Relaxed surfaces of GeSiSnO6 (P312)

Miller indices refer to the conventional cell with roughly a = 4.8 Å, c = 4.4 Å. A slab's termination, or an adsorbate's site, needn't be the most stable one. Unless it was free, the lattice is the bulk crystal's, which may come from another functional.

A (10-11) slab (4 Ge, 24 O, 4 Si and 4 Sn atoms), relaxed in r2SCAN with the first 15 atoms held:
36
Lattice="4.7621 0 0 2.381 6.029 0 0 0 25.5199" pbc="T T F"
Ge 2.381 5.476 10.734
O 3.282 3.86 11.004
Sn 2.381 1.991 11.235
O 1.579 0.083 11.507
Si 4.762 4.535 11.736
O 5.439 2.909 12.018
O 6.242 5.309 12.363
O 3.183 1.842 13.157
O 4.085 4.359 13.377
Ge 4.762 2.655 13.742
O 0.901 1.039 14.012
Sn 2.381 5.199 14.243
O 1.579 3.291 14.516
Si 2.381 1.714 14.745
O 3.058 0.088 15.026
O 0.868 1.364 7.148
O 1.588 3.989 7.299
Ge 2.192 2.367 7.791
O 3.247 0.651 7.882
O 3.879 2.909 8.282
Sn 4.834 4.807 8.29
Si 4.731 1.254 8.581
O 3.058 5.664 8.987
O 1.406 2.107 9.415
O 5.568 4.643 10.177
O 4.038 1.12 10.279
O 3.858 2.494 15.346
O 3.286 5.019 16.07
O 1.71 1.575 16.398
Ge 4.835 5.942 16.898
Sn 4.728 2.396 17.176
O 5.792 4.254 17.272
O 4.023 0.506 17.59
Si 2.639 4.771 17.611
O 3.201 3.263 18.081
O 3.8 5.717 18.35

A (11-20) slab (5 Ge, 30 O, 5 Si and 5 Sn atoms), relaxed in r2SCAN:
45
Lattice="4.3979 0 0 0 8.2481 0 0 0 25.6067" pbc="T T F"
O 1.391 1.301 7.106
O 0.61 3.811 7.144
O 1.016 6.513 7.087
Si 0.549 2.417 7.944
Ge 0.105 5.303 8.046
Sn 1.985 7.955 8.074
O 3.659 1.55 8.622
O 3.135 4.34 8.656
O 3.473 6.909 8.843
O 1.162 2.688 9.508
O 0.937 5.66 9.656
O 1.006 8.227 9.803
Ge 4.388 1.467 10.361
Sn 2.241 4.24 10.418
Si 4.357 6.953 10.403
O 3.375 0.053 11.037
O 3.37 5.76 11.233
O 3.436 2.768 11.265
O 0.974 6.895 11.884
O 0.987 1.584 11.974
O 0.993 4.147 12.107
Sn 2.198 0.086 12.777
Si 4.397 2.82 12.777
Ge 4.397 5.59 12.777
O 3.403 4.147 13.447
O 3.409 1.584 13.58
O 3.423 6.895 13.67
O 0.961 2.768 14.29
O 1.026 5.76 14.321
O 1.021 0.053 14.517
Sn 2.155 4.24 15.136
Ge 0.009 1.467 15.193
Si 0.04 6.953 15.151
O 3.39 8.227 15.751
O 3.459 5.66 15.898
O 3.234 2.688 16.046
O 0.924 6.909 16.711
O 0.737 1.55 16.932
O 1.262 4.34 16.899
Ge 4.292 5.303 17.508
Sn 2.412 7.955 17.481
Si 3.848 2.417 17.61
O 3.005 1.301 18.449
O 3.787 3.811 18.41
O 3.38 6.513 18.467

A (10-12) slab (6 Ge, 36 O, 6 Si and 6 Sn atoms), relaxed in r2SCAN with the first 20 atoms held:
54
Lattice="4.7621 0 0 0 9.3473 0 0 0 25.7351" pbc="T T F"
O 1.704 4.656 10.834
O 0.677 0.082 11.021
Si 0 1.712 11.277
O 3.96 3.279 11.568
O 3.183 8.052 11.755
Sn 0 5.173 11.924
O 1.48 2.243 12.12
O 0.901 7.017 12.307
Ge 0 8.634 12.571
O 4.085 1.017 12.774
O 3.058 5.791 12.961
Si 2.381 7.421 13.218
O 1.579 8.987 13.508
O 0.802 4.413 13.696
Sn 2.381 1.534 13.865
O 3.861 7.952 14.06
O 3.282 3.378 14.248
Ge 2.381 4.995 14.511
O 1.704 6.725 14.714
O 0.677 2.151 14.901
O 0.371 7.807 6.956
O 4.415 1.371 7.291
O 3.256 5.848 7.817
Si 0.244 9.223 7.783
O 0.935 4.863 8.202
Sn 4.736 3.093 8.252
O 1.683 0.268 8.367
Ge 4.733 6.651 8.365
O 2.967 3.624 9.011
O 4.089 8.414 8.974
Si 2.449 5.381 9.245
O 1.539 6.876 9.425
O 0.823 2.335 9.865
Sn 2.381 8.788 10.003
O 3.891 5.829 10.139
O 3.313 1.34 10.354
Ge 2.391 2.94 10.677
Si 4.753 3.767 15.119
O 3.927 5.322 15.463
O 3.165 0.82 15.656
Sn 0.015 7.267 15.788
O 1.458 4.324 15.962
O 0.955 9.112 16.36
Ge 4.731 1.32 16.549
O 4.166 3.154 16.709
O 3.09 7.764 16.801
Si 2.448 0.049 17.328
Sn 2.402 3.58 17.54
O 0.61 6.389 17.46
O 1.515 1.788 17.611
O 3.797 0.78 17.977
Ge 2.139 6.857 18.096
O 2.739 5.225 18.609
O 1.961 8.484 18.751

A (2-1-12) slab (7 Ge, 42 O, 7 Si and 7 Sn atoms), relaxed in r2SCAN:
63
Lattice="6.4822 0 0 0 8.2481 0 0 0 27.4401" pbc="T T F"
O 5.932 0.084 8.213
O 2.056 7.675 8.464
O 6.476 5.641 8.627
Ge 0.918 1.086 8.806
O 2.647 1.751 8.774
O 6.464 2.586 8.799
Sn 4.092 0.249 9.003
O 2.595 5.204 9.016
Si 1.411 6.287 9.055
O 4.784 3.972 10.157
Ge 5.858 5.453 10.32
O 4.545 6.81 10.304
O 4.702 1.526 10.404
Si 6.032 2.698 10.441
Sn 2.734 3.971 10.529
O 0.861 6.7 10.613
O 0.722 1.266 10.66
O 0.664 3.995 10.77
O 3.052 8.146 11.768
O 2.943 5.552 11.916
O 2.876 2.582 11.998
Si 4.202 6.807 12.058
Sn 0.98 8.133 12.122
Ge 4.282 1.33 12.167
O 5.592 2.644 12.245
O 5.463 5.577 12.199
O 5.389 8.108 12.378
O 1.214 1.426 13.525
O 1.298 4 13.463
O 1.136 6.735 13.63
Si 2.469 2.684 13.72
Sn 5.71 4.113 13.72
Ge 2.469 5.428 13.72
O 3.802 6.735 13.81
O 3.724 1.426 13.915
O 3.64 4 13.977
O 6.032 8.108 15.062
O 5.828 2.644 15.195
O 5.958 5.577 15.241
Ge 0.657 1.33 15.273
Sn 3.958 8.133 15.318
O 2.063 2.582 15.442
Si 0.736 6.807 15.382
O 1.996 5.552 15.524
O 1.886 8.146 15.673
O 4.275 3.995 16.67
O 4.216 1.266 16.78
O 4.077 6.7 16.827
Sn 2.204 3.971 16.911
O 0.236 1.526 17.036
Si 5.388 2.698 17
Ge 5.562 5.453 17.12
O 0.393 6.81 17.136
O 0.154 3.972 17.283
Sn 0.847 0.249 18.437
O 2.343 5.204 18.424
Si 3.527 6.287 18.385
Ge 4.021 1.086 18.634
O 4.957 2.586 18.642
O 2.291 1.751 18.666
O 4.945 5.641 18.813
O 2.882 7.675 18.977
O 5.489 0.084 19.227
